Relaxed surfaces of Sr6Zn3Sn2In2Se16 (I213)

Miller indices refer to the conventional cell with roughly a = 14.8 Å. A slab's termination, or an adsorbate's site, needn't be the most stable one. Unless it was free, the lattice is the bulk crystal's, which may come from another functional.

A (321) slab (12 In, 96 Se, 12 Sn, 36 Sr and 18 Zn atoms), relaxed in r2SCAN+rVV10 with the first 60 atoms held:
174
Lattice="12.7956 0 0 -4.2652 31.9178 0 0 0 27.1678" pbc="T T F"
Sr 6.26 16.915 11.649
Se 4.503 25.549 11.57
Se -0.867 30.836 11.838
Se 12.449 1.741 11.894
Se 8.184 14.216 11.898
Se 1.766 14.506 11.979
Se 3.138 18.012 11.955
Se 6.031 1.525 12.104
Se 6.606 9.189 12.067
Zn -3.235 31.584 12.096
Sn 4.058 9.009 12.161
Se 9.547 17.567 12.413
Sr 2.27 30.061 12.445
Sr 0.108 22.113 12.472
Se 5.346 30.216 12.531
Se 6.031 5.628 12.647
Se 3.229 22.147 12.601
Se -0.346 5.702 12.938
Zn 3.235 12.873 13.049
Se 6.606 19.761 13.258
Se 9.775 21.608 13.273
Sn 4.058 19.933 13.368
Zn 7.5 7.371 13.526
Sr 6.535 27.542 13.496
Sn 0.622 3.42 13.559
Se 3.107 3.42 13.559
In 7.05 3.42 13.559
Se 9.553 3.42 13.559
Se -1.036 11.464 13.616
Zn 9.56 15.428 13.593
Se 7.403 24.372 13.571
Se -3.184 27.39 13.587
Se 9.775 8.253 13.659
Sr 8.638 11.37 13.709
Se 5.51 12.316 13.746
Se 1.016 24.991 13.727
Se 0.238 19.156 13.974
Zn 7.5 21.934 14.104
In -2.35 19.262 14.163
Sr 10.525 0.607 14.356
Se -0.867 15.579 14.37
Se 3.229 8.566 14.462
Sr 0.108 8.694 14.497
Se 3.399 27.68 14.471
Se -3.249 31.536 14.538
Sr 4.157 0.685 14.647
Se 5.346 16.49 14.56
Sr 4.157 24.364 14.597
Sr 2.27 16.492 14.738
Sr -2.27 24.655 14.674
Zn 1.03 27.083 14.99
Sn -0.207 13.236 15.15
In -2.35 29.173 15.131
Se 0.238 29.39 15.134
Se 3.138 31.711 15.153
In 6.18 14.26 15.333
Sr 4.157 5.728 15.384
Se 2.34 13.227 15.353
Se 8.768 14.15 15.519
Sr 10.525 5.516 15.598
Se -0.51 29.214 7.606
Se -0.171 11.356 7.833
Se 8.422 13.189 7.814
Se 4.092 25.67 7.821
Se -1.691 27.177 7.96
Se 1.877 12.601 8.068
Sr 2.525 28.271 8.137
Sn 0.503 21.408 8.311
Se 5.37 29.249 8.272
Se 5.345 9.412 8.367
Se 3.144 1.448 8.451
Se 3.043 20.657 8.49
Se 1.495 16.884 8.645
Sr 2.401 9.531 8.717
Zn 10.532 12.392 8.701
Se 8.785 17.39 8.663
Sr 0.163 1.623 8.908
Zn 5.621 26.976 9.019
Se 6.799 18.568 9.145
Se 6.696 3.895 9.189
Se 2.321 31.207 9.311
Se 9.766 1.395 9.415
Sn -0.207 31.267 9.391
Se 0.845 4.53 9.475
Se 9.596 6.809 9.523
Zn -0.496 25.749 9.548
Se -1.301 14.634 9.62
In 2.748 14.855 9.552
Sn 8.982 14.935 9.555
Zn 2.639 18.684 9.635
Sr 4.305 23.217 9.602
Sr 6.596 6.944 9.701
Se 7.368 22.632 9.74
Se 1.074 23.87 9.707
Se 5.229 14.585 9.774
Zn 7.333 1.703 9.921
Sr 6.471 11.732 9.912
Se 8.699 30.632 10.04
In 6.05 30.841 10.147
Se -0.634 20.051 10.304
Se 7.607 26.907 10.402
Sr 9.025 20.153 10.544
Sr 3.948 3.659 10.557
Se 3.378 7.09 10.566
Sr 10.511 4.218 10.744
Se 9.706 11.042 10.673
Se 0.855 27.741 10.703
Sr -2.368 28.19 10.801
Zn 0.954 6.433 10.901
Sr 0.115 12.046 10.856
In 10.424 8.565 11.097
Sn 8.212 24.536 11.1
Se 0.247 8.799 11.179
Se 3.232 11.202 11.211
Sr -0.206 17.103 11.245
Se -2.022 24.654 11.287
In 2.021 25.625 11.473
Se 3.35 19.498 15.828
Se -0.202 2.907 15.931
Se 6.011 3.025 15.891
Se 7.525 6.681 15.916
Se -0.416 22.315 15.929
Se 6.082 22.06 16.019
Se 6.55 29.642 16.01
Zn 0.937 20.326 16.103
Sr 6.552 18.821 16.198
Sn 3.993 29.588 16.182
Sr 4.689 10.531 16.272
Se 7.668 10.625 16.538
Se 1.053 6.188 16.61
Se 9.578 18.91 16.581
Se 6.134 25.978 17.029
Zn 7.438 1.392 17.121
Zn 7.687 27.747 17.115
Se 11.098 8.602 17.169
Sr -2.108 16.183 17.222
Se 0.253 26.303 17.224
Se 3.046 23.6 17.441
Sr 0.206 0.048 17.529
Se -3.086 24.468 17.543
Se 3.306 0.197 17.63
Se 9.836 0.879 17.567
Zn -0.588 10.561 17.58
Se -1.014 12.965 17.671
Se 1.099 16.091 17.702
In 7.304 23.7 17.729
Se -3.099 28.852 17.686
Zn 1.292 3.92 17.764
Sn 8.415 8.42 17.785
Se 5.303 13.727 17.873
Sr 3.247 26.481 17.868
In 2.405 7.819 17.966
Se 4.879 7.777 17.994
Se 1.787 10.348 17.996
Sr -2.678 21.563 18.075
Sn 0.461 23.709 18.058
Sr -0.008 29.27 18.105
Sr 8.392 12.938 18.238
Sr 6.689 4.836 18.297
Sr 2.193 13.39 18.302
In 2.623 18.002 18.257
Se 3.593 4.258 18.428
Sr 4.438 21.214 18.494
Se 3.09 29.379 18.528
In 10.767 2.983 18.613
Se 9.719 5.213 18.616
Se 1.304 20.13 18.619
Zn 6.285 15.828 18.688
Se 5.095 17.926 18.962
Se 8.522 15.737 19.316
Sn 4.133 1.904 19.415
Se 6.731 1.851 19.406
Se 0.306 2.544 19.513
Se 7.261 21.89 19.552

A (110) slab (4 In, 32 Se, 4 Sn, 12 Sr and 6 Zn atoms), relaxed in r2SCAN+rVV10 with the first 20 atoms held:
58
Lattice="12.7956 0 0 -4.2652 12.0638 0 0 0 26.176" pbc="T T F"
Se 7.403 2.25 11.129
Se 1.016 1.68 11.416
Zn -3.235 11.336 11.831
Sn -0.207 8.755 12.585
Se -0.867 11.224 12.614
Se 2.34 8.679 12.774
Se 10.871 3.476 12.933
Sr 4.373 5.956 12.96
Sn 8.323 3.602 13.092
Se 7.495 5.946 13.092
In 6.18 9.663 13.092
Se 5.346 12.022 13.092
Se 8.768 9.497 13.232
Sr 2.27 11.966 13.261
Se 4.503 2.67 13.412
In 1.915 2.709 13.625
Se 1.245 5.217 13.552
Zn -1.03 5.252 14.443
Se -1.127 7.73 14.738
Se 5.281 8.264 15.088
Se 9.676 0.282 7.742
Se 6.025 2.62 7.839
Se 3.202 8.197 8.077
Sr 6.229 9.545 8.221
Se 6.979 6.267 8.277
In 7.336 0.549 8.463
Zn 7.828 3.835 8.934
Sn 4.631 6.422 9.111
Se 10.078 4.393 9.304
Se 8.462 10.591 9.759
Se 1.638 11.145 9.965
Se 3.265 4.709 10.277
Zn 2.918 9.15 10.347
Sr 4.263 1.749 10.428
Sr 10.708 1.276 10.467
Se -0.872 7.682 10.458
Sr -0.074 4.786 10.743
Sr 8.873 7.488 10.658
Se 5.295 8.382 10.96
Se 7.564 2.368 15.175
Sr -2.201 10.924 15.512
Sr 10.984 1.417 15.561
Sr 8.618 7.382 15.657
Se 1.193 1.673 15.786
Zn 5.056 3.017 15.78
Sr 2.069 7.798 15.769
Se 1.084 10.696 15.923
Se 3.732 5.119 16.261
Se 10.574 4.695 16.455
Se 7.986 10.292 16.931
In 6.7 0.232 17.285
Sn 5.261 6.78 17.356
Zn 5.76 10.143 17.589
Sr 8.31 3.479 17.908
Se 9.131 0.354 18.031
Se 5.371 2.257 18.045
Se 7.467 6.346 18.324
Se 3.998 8.658 18.438

A (312) slab (12 In, 96 Se, 12 Sn, 36 Sr and 18 Zn atoms), relaxed in r2SCAN+rVV10 with the first 64 atoms held:
174
Lattice="12.7956 0 0 4.2652 31.9178 0 0 0 26.9991" pbc="T T F"
Se 8.184 31.526 11.348
In 6.18 24.055 11.401
Se 11.668 15.463 11.649
Se 7.495 2.834 11.7
Sr 4.373 2.965 11.685
Sr 2.27 10.976 11.657
Se 5.346 10.869 11.798
Se 8.184 27.46 11.849
Se 14.562 27.339 12.124
Zn 5.295 20.282 12.295
Se 11.929 11.466 12.512
Se 8.768 13.3 12.493
In 6.18 13.098 12.571
Sr 8.638 5.555 12.722
Zn 11.766 17.708 12.738
Se 11.76 5.634 12.829
Se 9.547 8.694 12.819
Se 13.877 21.627 12.799
Se 11.929 24.819 12.844
Zn 9.56 25.609 12.806
Se 5.287 29.638 12.772
Sn 9.152 29.638 12.772
Se 11.638 29.638 12.772
In 15.58 29.638 12.772
Se 3.138 8.06 12.904
Se 7.664 20.71 12.96
Sr 10.801 21.695 12.963
Zn 9.56 11.105 13.215
Se 2.34 13.923 13.194
Sn 12.588 13.79 13.348
Sr 8.423 0.541 13.61
Se 14.04 17.45 13.592
Se 5.51 5.384 13.653
Sr 15.066 24.324 13.696
Se 5.346 24.5 13.718
Se 11.668 1.555 13.763
Sr 6.26 8.733 13.823
Se 7.495 16.61 13.788
Sr 1.995 0.423 13.887
Sr 12.688 8.434 13.859
Sr 4.373 16.558 13.909
Se 2.34 3.663 14.324
Zn 3.235 5.994 14.303
In 14.711 19.843 14.344
Se 5.281 1.312 14.354
Sn 12.588 3.863 14.363
Sn 8.323 18.825 14.555
Se 4.503 19.81 14.558
Sr 6.26 27.321 14.555
Se 10.871 18.892 14.747
Sr 12.688 27.502 14.796
Se 5.51 13.644 15.02
Se 1.766 10.831 15.054
Se 9.547 26.472 15.092
Se 8.184 29.927 15.12
Se 14.562 30.226 15.088
Se 8.768 3.367 15.214
Zn 3.235 12.775 15.223
Se 8.184 11.008 15.297
In 6.18 3.536 15.35
Se 11.76 14.233 15.649
Sr 8.638 14.364 15.634
Sr 6.535 22.376 15.606
Se 15.933 26.862 15.598
Se 7.474 23.466 7.578
Se 7.101 3.99 7.774
Se 3.98 15.924 7.821
Se 5.269 31.07 7.823
Sr 4.698 23.931 8.102
Se 10.267 15.582 8.214
Sr 15.127 31.229 8.272
Se 15.066 28.27 8.355
Se 12.036 31.871 8.454
Se 4.468 1.778 8.582
Se 9.581 10.232 8.628
Se 9.325 29.091 8.597
Se 7.484 13.213 8.699
Zn 5.618 14.448 8.663
Se 11.591 25.998 8.705
Se 13.96 18.071 8.835
Zn 9.575 31.429 8.795
Se 3.441 9.379 8.927
Se 7.335 18.268 8.891
Sr 8.6 25.92 8.906
In 2.172 0.939 9.047
Zn 13.869 10.077 9.026
Sr 6.608 10.365 9.099
In 11.576 17.474 9.135
Se 10.827 2.485 9.167
Zn 7.549 5.75 9.215
Se 13.794 12.441 9.217
Sn 8.232 2.328 9.3
Sn 5.126 17.466 9.486
Sr 8.304 21.371 9.492
Sr 10.701 12.851 9.673
Se 3.032 5.133 9.819
Se 9.838 6.062 9.808
Se 11.609 21.927 9.844
Sr 12.348 28.734 9.836
Se 5.406 26.163 9.884
Sr 6.43 29.193 9.902
Sr 12.735 4.995 10.013
Sr 14.546 20.855 10.046
Zn 15.678 26.731 10.032
Sr 14.689 15.357 10.192
Se 14.976 24.15 10.169
In 10.322 8.557 10.318
Sn 12.393 24.306 10.302
Se 12.956 8.381 10.435
Se 5.176 21.824 10.385
Sn 3.835 7.363 10.49
Se 6.445 7.459 10.535
Sr 8.482 15.996 10.699
Se 10.323 18.733 11.029
Se 1.155 2.196 11.061
Zn 11.647 1.393 11.21
Se 5.14 15.137 11.186
Se 3.793 18.555 11.297
Se 14.467 31.368 11.252
Se 8.743 23.838 11.358
Se 9.548 22.296 15.634
Se 8.3 6.952 15.657
Se 1.775 6.805 16.13
Se 12.986 24.837 16.292
Zn 9.638 31.746 16.312
Se 11.553 9.443 16.472
Se 3.458 22.912 16.524
In 10.448 24.494 16.546
Sr 12.878 16.871 16.597
Se 5.203 9.002 16.748
Sr 10.865 1.174 16.768
Se 11.999 4.217 16.84
Sn 9.109 9.117 16.752
Zn 16.121 28.971 16.803
Se 7.769 0.415 16.93
Se 1.154 1.116 16.903
Zn 9.523 4.965 16.893
In 2.675 9.16 16.925
Se 3.383 17.1 16.87
Se 7.343 19.275 16.895
Se 14.134 19.628 17.066
Se 6.529 25.349 17.08
Zn 13.975 22.953 17.15
Sr 2.427 3.88 17.289
Sn 4.579 15.027 17.382
Sn 13.023 30.132 17.517
Se 5.642 28.695 17.633
Se 5.347 4.111 17.712
Sr 12.855 12.02 17.729
Sr 4.348 20.178 17.689
Sr 8.744 27.934 17.653
In 6.576 31.007 17.739
Sr 6.473 11.551 17.797
Se 3.451 12.852 17.823
Zn 7.968 17.185 17.832
Sn 3.889 25.379 17.756
Se 11.878 28 17.782
Sr 6.82 6.734 18.328
Sr 12.272 7.218 18.304
Sr 9.592 21.095 18.327
Se 12.869 21.224 18.296
Se 9.65 12.878 18.385
Se 6.898 15.116 18.355
Se 10.205 17.364 18.477
Se 8.948 31.077 18.546
Zn 7.586 23.913 18.617
Se 15.234 30.388 18.647
In 10.891 14.931 19.023
Se 6.63 21.803 18.954
Se 9.645 5.753 19.083
Se 8.26 9.439 19.077
Se 1.456 9.562 19.117
Se 13.355 14.889 19.064
Se 9.872 24.365 19.077

A (413) slab (16 In, 128 Se, 16 Sn, 48 Sr and 24 Zn atoms), relaxed in r2SCAN+rVV10 with the first 101 atoms held:
232
Lattice="12.7956 0 0 -4.2652 43.4966 0 0 0 28.7946" pbc="T T F"
Se 7.403 26.494 11.959
Se 9.611 3.804 12.054
Se 5.346 14.609 12.074
Zn -1.03 30.964 12.093
Se 1.245 38.647 12.112
Sr 2.27 14.692 12.231
Sr -2.27 25.377 12.184
Se -0.867 13.711 12.318
Se -1.925 28.644 12.326
Sn 8.323 28.847 12.346
Zn 3.235 10.701 12.369
Se -2.499 35.848 12.402
Zn -1.03 37.8 12.394
Se 0.238 6.289 12.525
In 10.446 6.095 12.621
Se 1.016 26.306 12.569
Se 3.919 36.047 12.628
Se 3.399 4.465 12.71
Sr 6.535 17.377 12.722
Se 9.611 17.554 12.728
Se 7.495 39.29 12.686
Sr 4.373 39.42 12.659
Se 6.606 6.973 13.166
Se 5.51 10.521 13.243
Se 4.503 28.43 13.239
Se 1.016 1.731 13.268
Sn 4.058 6.854 13.332
Sr 10.525 20.44 13.306
Se 7.403 1.108 13.41
Zn 1.03 4.168 13.443
In 1.915 28.611 13.359
Se 11.76 9.703 13.514
Sr 4.157 20.642 13.529
Se 3.919 32.043 13.495
Sr 8.638 42.094 13.456
Sr 8.638 9.662 13.639
Se -0.346 23.086 13.631
Se 6.031 23.381 13.572
Se -1.036 42.182 13.555
In 6.18 12.973 13.774
Se -2.499 31.947 13.78
Se 1.016 19.642 13.917
Se 8.768 12.96 13.99
Sn -0.207 11.978 14.076
In -1.48 34.295 14.217
Se 1.022 34.295 14.217
Sn 4.887 34.295 14.217
Se 7.373 34.295 14.217
Sr 4.157 1.567 14.327
Sr 10.525 1.862 14.264
Se 2.34 12.062 14.262
Se 7.403 20.077 14.385
Se 5.51 42.007 14.399
Zn 1.03 24.935 14.592
Zn 5.295 30.287 14.617
Se 7.664 29.503 14.726
Sr 10.801 15.61 14.801
Sr 8.423 37.181 14.795
Se -1.127 38.205 14.856
Se 9.775 6.861 15.01
Se 1.081 15.515 14.952
Se 9.611 26.32 14.972
Zn 3.235 42.674 14.991
Sr 6.535 26.403 15.129
Sr 1.995 37.088 15.082
Se 3.399 25.422 15.215
Se 2.34 40.355 15.224
Sn -0.207 40.557 15.243
Se 6.031 4.062 15.299
Zn 7.5 6.014 15.291
Zn 7.5 22.411 15.267
Se 4.503 18 15.422
Se -0.346 4.261 15.525
In 1.915 17.806 15.518
Se 5.281 38.016 15.467
Se 3.229 7.504 15.583
Sr 0.108 7.634 15.556
Se 7.664 16.175 15.608
Sr -1.995 29.088 15.619
Se 1.081 29.265 15.626
Se 10.871 18.684 16.064
Se 9.775 22.232 16.141
Se 8.768 40.141 16.137
Se 5.281 13.442 16.165
Sn 8.323 18.565 16.229
Sr 1.995 32.15 16.203
Se -1.127 12.819 16.307
Zn 5.295 15.879 16.341
In 6.18 40.321 16.257
Se 12.449 0.257 16.393
Sr 4.373 10.308 16.354
Se 3.229 21.414 16.411
Sr 8.423 32.352 16.427
Se 7.495 10.396 16.453
Sr 0.108 21.372 16.537
Se 3.919 34.796 16.529
Se -2.499 35.091 16.47
Se 6.031 0.161 16.678
In -2.35 24.684 16.672
Se 5.281 31.353 16.815
Se 0.238 24.67 16.888
Se 8.247 8.478 7.638
Se 1.748 8.186 8.055
Se 5.445 10.76 8.481
Se 11.615 10.844 8.46
Zn 9.884 7.071 8.592
Se 9.673 18.711 8.59
Se 7.187 40.069 8.667
Se 11.77 5.876 8.764
In 3.079 10.138 8.783
Se 6.377 16.83 8.922
Se 1.079 2.898 8.97
Se 3.011 14.546 8.99
Se 1.161 35.342 9.046
Sn 9.398 10.142 9.174
Se 7.766 2.051 9.326
Sr -0.298 13.774 9.33
Sr 10.902 3.066 9.424
Sr 6.27 13.609 9.383
Zn 5.453 2.811 9.503
Se 5.362 5.17 9.485
Sr -1.766 35.562 9.515
Se 9.413 14.582 9.643
Sn 4.008 16.717 9.623
Zn 7.649 18.991 9.61
Se 3.512 27.639 9.6
Se 7.867 36.13 9.68
Se 4.569 38 9.706
Sr 2.26 5.577 9.753
Se -0.386 24.55 9.759
Sr 0.633 27.529 9.914
Zn 7.577 41.965 9.949
Sr 6.212 8.174 10.107
Se 5.089 33.434 10.215
Zn 5.402 35.776 10.152
In 10.362 16.997 10.344
In 2.29 37.149 10.271
Se -1.888 38.735 10.251
Se -1.469 32.716 10.412
Sn 8.312 38.571 10.363
Sr -0.041 8.753 10.502
Se 0.139 16.631 10.458
Se -0.323 20.501 10.479
Se -2.928 42.342 10.506
Se 1.803 11.57 10.58
Se 7.556 30.428 10.587
Se 3.068 41.423 10.596
Sr 4.538 30.25 10.718
In 1.825 1.372 10.795
Se 6.001 20.101 10.835
Sr -0.018 41.329 10.812
Se 8.078 11.37 10.895
Se 4.455 1.22 10.978
Sn 8.134 0.206 11.072
Se 10.745 0.288 11.118
Se 9.417 7.992 11.058
Se 9.608 22.556 11.183
Sn 0.651 22.75 11.24
Sr 1.879 33.447 11.347
Se 3.211 8.289 11.424
Se 3.149 22.735 11.433
Se 1.267 30.311 11.429
Sr 8.279 33.232 11.427
Zn 0.826 18.736 11.599
Zn 9.534 13.314 11.671
Se 3.279 17.799 11.755
In 7.297 22.122 11.75
Sr 4.152 25.66 11.792
Sr 6.586 3.944 12.157
Se 2.987 2.785 16.846
Sn 4.068 23.688 17.027
Sr 8.42 13.604 17.07
Se 9.46 2.393 17.173
Sn 0.54 2.512 17.185
Sn 8.799 8.467 17.227
Sr 2.231 14.009 17.239
Se 6.617 23.692 17.204
In 6.938 2.557 17.321
Zn -0.635 10.783 17.393
Se -1.205 31.832 17.376
Zn 5.371 36.678 17.547
Sr 2.197 27.287 17.654
Se 5.281 27.304 17.737
Se -0.807 41.13 17.677
Zn -3.304 41.872 17.7
Sr 4.295 5.469 17.849
Zn -0.876 17.253 17.779
Se 7.708 6.326 17.879
Se 1.13 18.53 17.93
Sr -1.926 38.077 17.893
Sr 10.718 5.036 17.956
Se 1.638 10.85 18.05
Se 1.166 38.049 18.024
Se 11.122 8.761 18.147
Se 10.711 15.321 18.111
Se 7.767 37.324 18.096
Sr 4.271 18.874 18.249
Sr 2.423 40.838 18.153
Se 1.07 6.404 18.418
Se 7.396 19.319 18.447
Se 8.785 29.589 18.383
Zn -0.909 34.001 18.388
Se 4.233 15.862 18.519
Se -0.757 27.916 18.477
In 6.212 29.537 18.452
Se 5.341 41.139 18.55
Zn 9.675 27.444 18.664
Se 2.136 30.468 18.836
Sr 3.731 0.731 18.855
In 2.336 8.487 18.85
Se 4.794 8.466 18.939
Sr 8.934 22.022 18.946
Sn 8.755 35.181 18.879
Sr 11.066 0.303 19.064
In 2.341 36.116 19.059
Se 9.571 25.145 19.19
Se 1.399 33.816 19.199
Se 3.173 24.408 19.269
Sr 4.461 32.888 19.335
Se -0.926 22.054 19.426
Se 7.636 33.068 19.353
Se -0.29 3.085 19.471
Se 5.698 3.154 19.451
Sn -0.476 30.366 19.53
Se 4.714 36.214 19.843
Se -3.146 42.851 19.813
Sr -0.007 24.915 19.853
Se -1.851 35.6 20.014
Sr 4.984 26.5 20.519
Zn 3.144 29.23 20.555
Se 5.408 29.916 20.916
Se 2.175 27.196 21.126

A (310) slab (12 In, 96 Se, 12 Sn, 36 Sr and 18 Zn atoms), relaxed in r2SCAN+rVV10 with the first 95 atoms held:
174
Lattice="14.7751 0 0 -7.3875 23.3614 0 0 0 31.3006" pbc="T T F"
Sn 0.359 12.135 11.919
Se 5.593 5.807 12.079
Se -5.515 17.505 12.114
Sr 0 0.177 12.205
Se 9.995 6.339 12.43
Sr 11.081 11.605 12.372
In -3.317 22.885 12.384
Se 4.978 21.371 12.628
Zn 7.388 1.692 12.71
Se 1.727 10.138 12.739
Se -1.05 17.455 12.725
Zn 3.694 19.293 12.67
Se 8.438 9.639 12.811
Se 1.958 6.384 12.92
Sr 3.694 3.563 13.137
Se 5.661 17.81 13.082
Se -1.872 9.312 13.33
Zn -1.91 15.185 13.314
Sr 3.507 15.185 13.314
Sr 7.626 15.185 13.314
Se -1.872 21.057 13.298
Sr 11.081 3.445 13.491
Se 5.661 12.559 13.546
Se 9.346 0.624 13.708
Se -6.337 20.731 13.817
Zn 0 5.316 13.918
Se -1.05 12.915 13.903
Se 1.727 20.232 13.889
Se 4.978 8.999 14.001
Zn 3.694 11.077 13.958
Se 2.607 0.669 14.199
In 11.458 7.485 14.244
Sr -3.694 18.765 14.256
Sr 7.388 6.831 14.423
Se 12.981 1.201 14.549
Se 9.26 12.865 14.514
Sn 0.359 18.235 14.709
Se 6.111 1.886 14.848
Sn 7.028 18.916 14.936
In 3.317 7.247 14.959
Se 2.41 12.714 15.239
Se 12.817 5.572 15.357
Se 1.276 3.879 15.512
Sr 0 10.286 15.575
Se -2.607 15.784 15.578
Se 1.794 16.42 15.617
Se 9.182 4.605 15.684
Se 4.78 5.241 15.723
Sr 7.388 10.739 15.726
Zn -5.478 22.193 15.65
Sr -0.238 22.193 15.65
Sr 3.881 22.193 15.65
Se 8.664 17.147 15.788
Se 5.429 15.454 15.944
Se 9.797 8.312 16.062
In -4.07 13.779 16.342
Sn -0.359 2.109 16.364
Se -1.276 19.14 16.453
Sn 7.747 2.79 16.591
Se 1.872 8.16 16.786
Se 5.593 19.824 16.752
Sr 0 14.194 16.877
Sr 3.694 2.261 17.045
In 4.07 13.541 17.057
Se -4.78 20.356 17.102
Zn 11.081 9.949 17.343
Se -2.41 12.027 17.3
Se 9.114 0.793 17.411
Se 6.337 8.11 17.398
Zn 7.388 15.709 17.382
Se 1.05 0.294 17.483
Se 1.958 20.401 17.593
Se -1.727 8.466 17.754
Sr 3.694 17.58 17.809
Sr 0.238 5.84 17.986
Zn 5.478 5.84 17.986
Sr 10.895 5.84 17.986
Se 5.515 11.713 17.97
Se -1.872 23.329 18.003
Se 13.048 3.215 18.218
Sr -3.694 17.462 18.164
Se 9.346 14.641 18.38
Se 1.05 11.386 18.49
Zn 11.081 1.732 18.63
Se 6.337 3.571 18.575
Se 9.114 10.888 18.562
Zn 0 19.333 18.59
Se 4.978 23.015 18.673
Sr 3.694 9.42 18.928
Se 2.607 14.686 18.871
In -3.317 21.502 18.916
Sr 7.388 20.848 19.095
Se 1.872 3.52 19.187
Se -1.794 15.218 19.221
Sn 7.747 8.89 19.382
Se 2.558 15.751 7.803
Se -1.87 22.531 7.964
Se 5.696 3.683 8.249
Se 9.179 16.327 8.262
Se 5.953 18.853 8.455
Sr 3.655 1.313 8.875
Sr 7.452 1.266 8.99
Se 1.793 6.852 9.143
Sr 3.822 13.301 9.051
In 4.316 17.021 9.132
Se 7.682 7.142 9.175
Zn -3.063 20.965 9.214
Se -2.238 18.706 9.38
Sr 3.98 20.673 9.574
Zn 7.87 15.062 9.669
Se 5.338 10.684 9.812
Sr 0.067 16.226 9.88
Se 1.65 22.33 9.972
Sn 6.919 4.896 10.104
Se -1.095 11.224 10.103
In -3.963 16.793 10.17
Se -5 22.047 10.405
Se 5.608 15.181 10.563
Sn 1.022 5.055 10.666
Se 12.446 1.588 10.778
Se 1.739 2.684 10.843
Se 8.72 13.04 10.764
Se 2.538 18.211 10.81
Sr -0.29 8.398 11.032
Se -2.543 14.746 10.976
Sr 7.585 19.522 10.984
Se 8.616 3.21 11.124
Sr 4.051 8.196 11.067
Se 1.796 14.032 11.123
Zn 8.592 7.8 11.22
Sr -0.043 20.105 11.185
Se 5.37 1.474 11.35
Sn 6.924 11.446 11.614
Se -1.253 5.366 11.661
In 3.362 23.354 11.668
Se 6.082 15.776 19.486
Sn -0.523 9.605 19.707
In 3.287 21.263 19.707
Se -1.966 19.588 19.946
Se 9.821 3.288 20.021
Sr 7.553 0.959 20.097
Se 9.238 7.068 20.145
Zn 1.43 13.018 20.14
Se 4.799 6.444 20.242
Sr 7.117 12.9 20.206
Sr -3.586 12.952 20.225
Se 1.389 17.979 20.204
Se -5.72 18.443 20.172
Se 4.776 19.234 20.18
Sr -0.073 1.271 20.43
Se 1.286 8.006 20.505
Sn 0.283 15.824 20.48
Se -1.85 5.905 20.728
Zn 3.927 1.072 20.798
Se -4.846 22.64 20.756
In 3.351 4.473 21.098
Se 6.278 9.9 21.125
Sn 7.83 16.55 21.283
Sr 7.454 4.95 21.354
Se -2.113 10.441 21.452
Se 1.828 22.289 21.532
Zn 0.36 5.998 21.651
Se 5.243 2.605 21.884
In 11.42 4.019 22.002
Se 9.041 14.401 22.038
Se 0.62 13.942 22.122
Zn 6.302 19.518 22.085
Se 6.831 21.821 22.102
Sr 11.18 7.776 22.298
Se 13.008 2.247 22.775
Se 1.762 4.821 23.046
Sr 4.318 22.987 22.982
Se 6.679 17.534 23.284
Se 9.787 5.349 23.449
